Relaxed structures: P42/nmc ZrO2(100) on F-43m InP(110)

4 cells of ZrO2(100) on 3 of InP(110), with [010] along [1-1-2]; the film is strained by +0.2% and −2.0% in the plane and +0.5% along its normal. The learned potential PET-MAD placed the film on the substrate, for up to three pairs of terminations. DFT then relaxed up to 6 Å on each side of the interface, with the rest of the substrate held and the rest of the film rigid, and the same atoms of each slab alone.

The interface (33 In, 88 O, 33 P and 44 Zr atoms), relaxed in r2SCAN+rVV10:
198
Lattice="4.162 5.886 0 -8.3241 5.886 0 0 0 56" pbc="T T F"
P -2.083 4.235 6.983
P 2.079 4.235 6.983
P -2.083 10.121 6.983
In -4.165 5.468 7.644
In -0.003 5.468 7.644
In -4.165 11.354 7.644
In -2.078 2.93 9.204
In -6.24 8.816 9.204
In -2.078 8.816 9.204
P 0.002 1.466 9.304
P -4.16 7.352 9.304
P 0.002 7.352 9.304
P -2.08 4.383 11.337
P 2.082 4.383 11.337
P -2.08 10.269 11.337
In -4.16 5.865 11.398
In 0.002 5.865 11.398
In -4.16 11.752 11.398
P 0 1.472 13.444
In -2.081 2.943 13.444
In 2.081 2.943 13.444
P -4.162 7.357 13.444
P 0 7.357 13.444
In -2.081 8.829 13.444
In 0 0 15.525
P -6.243 4.414 15.525
P -2.081 4.415 15.525
P 2.081 4.415 15.525
In -4.162 5.886 15.525
In 0 5.886 15.525
P 0 1.472 17.606
In -2.081 2.943 17.606
In 2.081 2.943 17.606
P -4.162 7.357 17.606
P 0 7.357 17.606
In -2.081 8.829 17.606
In 0 0 19.687
P -6.243 4.414 19.687
P -2.081 4.415 19.687
P 2.081 4.415 19.687
In -4.162 5.886 19.687
In 0 5.886 19.687
P 0 1.472 21.768
In -2.081 2.943 21.768
In 2.081 2.943 21.768
P -4.162 7.357 21.768
P 0 7.357 21.768
In -2.081 8.829 21.768
In -4.182 5.833 23.807
In 0.014 5.899 23.822
In -4.169 11.745 23.809
P -2.054 4.417 23.878
P 2.073 4.389 23.86
P -2.116 10.242 23.927
P 0.032 7.532 25.78
P 0.006 1.473 25.901
P -4.218 7.237 25.908
In -2.002 3.031 26.046
In -6.225 8.82 25.98
In -2.181 8.736 26.064
In -4.249 11.4 27.584
In 0.111 5.926 27.669
In -4.207 5.534 27.811
P 1.977 4.278 28.118
P -1.907 4.462 28.183
P -2.205 10.088 28.305
O 0.258 7.319 29.241
O -4.591 6.76 29.388
O -0.907 2.15 30.726
Zr -1.044 4.156 30.84
Zr 1.196 7.482 30.848
O -5.098 9.656 30.82
O -3.055 3.715 31
Zr -5.058 7.548 30.98
Zr -3.158 10.25 31.015
O 0.726 5.338 31.054
O -6.886 6.404 31.12
O -2.963 8.17 31.136
Zr 2.023 4.505 32.429
O -1.884 5.341 32.483
Zr 0.199 1.388 32.635
O -4.24 6.469 32.622
O -0.048 7.975 32.558
O -1.845 9.904 32.589
O -0.06 3.569 32.66
O 2.213 6.707 32.683
Zr -1.981 7.359 32.672
Zr -3.917 4.358 32.769
O -6.196 8.302 32.81
O -4.223 10.971 32.771
O -2.761 3.51 34.306
O 1.394 4.943 34.422
O -6.944 6.455 34.425
O -2.751 7.942 34.404
O -0.687 2.018 34.534
Zr -0.783 4.342 34.477
Zr 1.263 7.233 34.459
Zr -5.055 7.327 34.489
Zr -2.952 10.274 34.493
O -4.837 4.976 34.579
O -0.663 6.417 34.566
O -4.75 9.328 34.728
Zr 0.201 1.402 36.284
O 0.001 3.755 36.284
Zr -3.961 4.345 36.284
Zr 2.282 4.345 36.284
O -2.081 5.225 36.284
O -4.161 6.698 36.284
O 2.082 6.698 36.284
Zr -1.88 7.288 36.284
O -6.244 8.168 36.284
O 0 8.168 36.284
O -2.08 9.641 36.284
O -4.163 11.111 36.284
O -0.64 1.992 38.091
O -2.721 3.464 38.091
Zr -0.84 4.341 38.09
O -4.802 4.935 38.091
O 1.441 4.935 38.091
O -6.883 6.407 38.091
O -0.64 6.407 38.091
Zr -5.002 7.284 38.09
Zr 1.241 7.284 38.09
O -2.721 7.878 38.091
O -4.802 9.35 38.091
Zr -2.921 10.227 38.09
Zr 0.201 1.402 39.897
O 0.001 3.755 39.897
Zr -3.961 4.345 39.897
Zr 2.282 4.345 39.897
O -2.081 5.225 39.898
O -4.161 6.698 39.897
O 2.082 6.698 39.897
Zr -1.88 7.288 39.897
O -6.244 8.168 39.898
O 0 8.168 39.898
O -2.08 9.641 39.897
O -4.163 11.111 39.898
O -0.64 1.992 41.704
O -2.721 3.464 41.704
Zr -0.84 4.341 41.704
O -4.802 4.935 41.704
O 1.441 4.935 41.704
O -6.883 6.407 41.704
O -0.64 6.407 41.704
Zr -5.002 7.284 41.704
Zr 1.241 7.284 41.704
O -2.721 7.878 41.704
O -4.802 9.35 41.704
Zr -2.921 10.227 41.704
Zr 0.201 1.402 43.51
O 0.001 3.755 43.51
Zr -3.961 4.345 43.51
Zr 2.282 4.345 43.51
O -2.081 5.225 43.511
O -4.161 6.698 43.51
O 2.082 6.698 43.51
Zr -1.88 7.288 43.51
O -6.244 8.168 43.511
O 0 8.168 43.511
O -2.08 9.641 43.51
O -4.163 11.111 43.511
O -2.701 3.454 45.218
Zr -0.882 4.373 45.214
O -6.864 6.397 45.218
O -0.62 6.397 45.218
Zr -5.044 7.316 45.214
Zr 1.199 7.316 45.214
O -4.782 9.341 45.218
Zr -2.963 10.259 45.214
O -0.624 1.992 45.35
O -4.786 4.935 45.35
O 1.457 4.935 45.35
O -2.705 7.878 45.35
O -0.133 3.85 47.129
O -4.295 6.793 47.129
O 1.948 6.793 47.129
O -2.214 9.736 47.129
O -2.234 5.334 47.151
O -6.396 8.277 47.151
O -0.153 8.277 47.151
O -4.315 11.22 47.151
Zr -0.079 1.602 47.385
Zr -4.24 4.545 47.385
Zr 2.003 4.545 47.385
Zr -2.159 7.488 47.385
Zr -1.152 4.569 48.7
Zr -5.314 7.512 48.7
Zr 0.929 7.512 48.7
Zr -3.233 10.455 48.7
O -1.123 2.342 48.967
O -3.108 3.744 49.019
O -5.285 5.285 48.967
O 0.958 5.285 48.967
O -7.27 6.686 49.019
O -1.027 6.686 49.019
O -3.204 8.228 48.967
O -5.189 9.63 49.019

The strained slab of P42/nmc ZrO2(100) alone (88 O and 44 Zr atoms), relaxed in r2SCAN+rVV10:
132
Lattice="4.162 5.886 0 -8.3241 5.886 0 0 0 32" pbc="T T F"
O -1.126 2.364 6.943
O -3.115 3.768 6.894
O -5.287 5.308 6.943
O 0.954 5.305 6.943
O -7.278 6.71 6.893
O -1.034 6.713 6.893
O -3.209 8.247 6.943
O -5.195 9.656 6.894
Zr -1.148 4.585 7.2
Zr -5.309 7.527 7.2
Zr 0.932 7.529 7.2
Zr -3.231 10.472 7.2
Zr -0.074 1.618 8.522
Zr -4.236 4.561 8.522
Zr 2.007 4.561 8.522
Zr -2.155 7.504 8.522
O -0.12 3.858 8.765
O -2.222 5.344 8.759
O -4.282 6.802 8.765
O 1.96 6.801 8.764
O -6.384 8.287 8.758
O -0.141 8.287 8.76
O -2.201 9.745 8.763
O -4.303 11.23 8.761
O -0.64 2.019 10.549
O -4.802 4.962 10.549
O 1.442 4.963 10.549
O -2.72 7.906 10.549
O -2.716 3.486 10.673
Zr -0.888 4.399 10.674
O -6.878 6.429 10.673
O -0.636 6.429 10.673
Zr -5.05 7.342 10.674
Zr 1.193 7.342 10.674
O -4.798 9.372 10.673
Zr -2.969 10.285 10.674
Zr 0.195 1.426 12.387
O -0.005 3.779 12.387
Zr -3.967 4.369 12.387
Zr 2.276 4.369 12.387
O -2.087 5.248 12.388
O -4.167 6.722 12.387
O 2.076 6.722 12.387
Zr -1.886 7.312 12.387
O -6.249 8.191 12.388
O -0.006 8.191 12.388
O -2.086 9.665 12.387
O -4.168 11.134 12.388
O -0.645 2.015 14.194
O -2.727 3.487 14.194
Zr -0.846 4.365 14.194
O -4.807 4.958 14.194
O 1.436 4.958 14.194
O -6.889 6.43 14.194
O -0.646 6.43 14.194
Zr -5.008 7.308 14.194
Zr 1.235 7.308 14.194
O -2.726 7.901 14.194
O -4.808 9.373 14.194
Zr -2.927 10.251 14.194
Zr 0.195 1.426 16
O -0.005 3.779 16
Zr -3.967 4.369 16
Zr 2.276 4.369 16
O -2.087 5.248 16.001
O -4.167 6.722 16
O 2.076 6.722 16
Zr -1.886 7.312 16
O -6.249 8.191 16.001
O -0.006 8.191 16.001
O -2.086 9.665 16
O -4.168 11.134 16.001
O -0.645 2.015 17.807
O -2.727 3.487 17.808
Zr -0.846 4.365 17.807
O -4.807 4.958 17.807
O 1.436 4.958 17.807
O -6.889 6.43 17.808
O -0.646 6.43 17.808
Zr -5.008 7.308 17.807
Zr 1.235 7.308 17.807
O -2.726 7.901 17.807
O -4.808 9.373 17.808
Zr -2.927 10.251 17.807
Zr 0.195 1.426 19.613
O -0.005 3.779 19.613
Zr -3.967 4.369 19.613
Zr 2.276 4.369 19.613
O -2.087 5.248 19.614
O -4.167 6.722 19.613
O 2.076 6.722 19.613
Zr -1.886 7.312 19.613
O -6.249 8.191 19.614
O -0.006 8.191 19.614
O -2.086 9.665 19.613
O -4.168 11.134 19.614
O -2.707 3.478 21.321
Zr -0.887 4.397 21.317
O -6.869 6.421 21.321
O -0.626 6.421 21.321
Zr -5.049 7.34 21.317
Zr 1.194 7.34 21.317
O -4.788 9.364 21.321
Zr -2.968 10.283 21.317
O -0.629 2.016 21.453
O -4.791 4.959 21.453
O 1.452 4.959 21.453
O -2.71 7.902 21.453
O -0.138 3.873 23.232
O -4.3 6.816 23.232
O 1.943 6.816 23.232
O -2.219 9.759 23.232
O -2.239 5.357 23.254
O -6.401 8.3 23.254
O -0.158 8.3 23.254
O -4.32 11.243 23.254
Zr -0.084 1.625 23.488
Zr -4.246 4.568 23.488
Zr 1.997 4.568 23.488
Zr -2.165 7.511 23.488
Zr -1.158 4.592 24.803
Zr -5.32 7.535 24.803
Zr 0.924 7.535 24.803
Zr -3.239 10.478 24.803
O -1.129 2.365 25.07
O -3.113 3.767 25.122
O -5.291 5.308 25.07
O 0.952 5.308 25.07
O -7.275 6.71 25.122
O -1.032 6.71 25.122
O -3.21 8.251 25.07
O -5.194 9.653 25.122
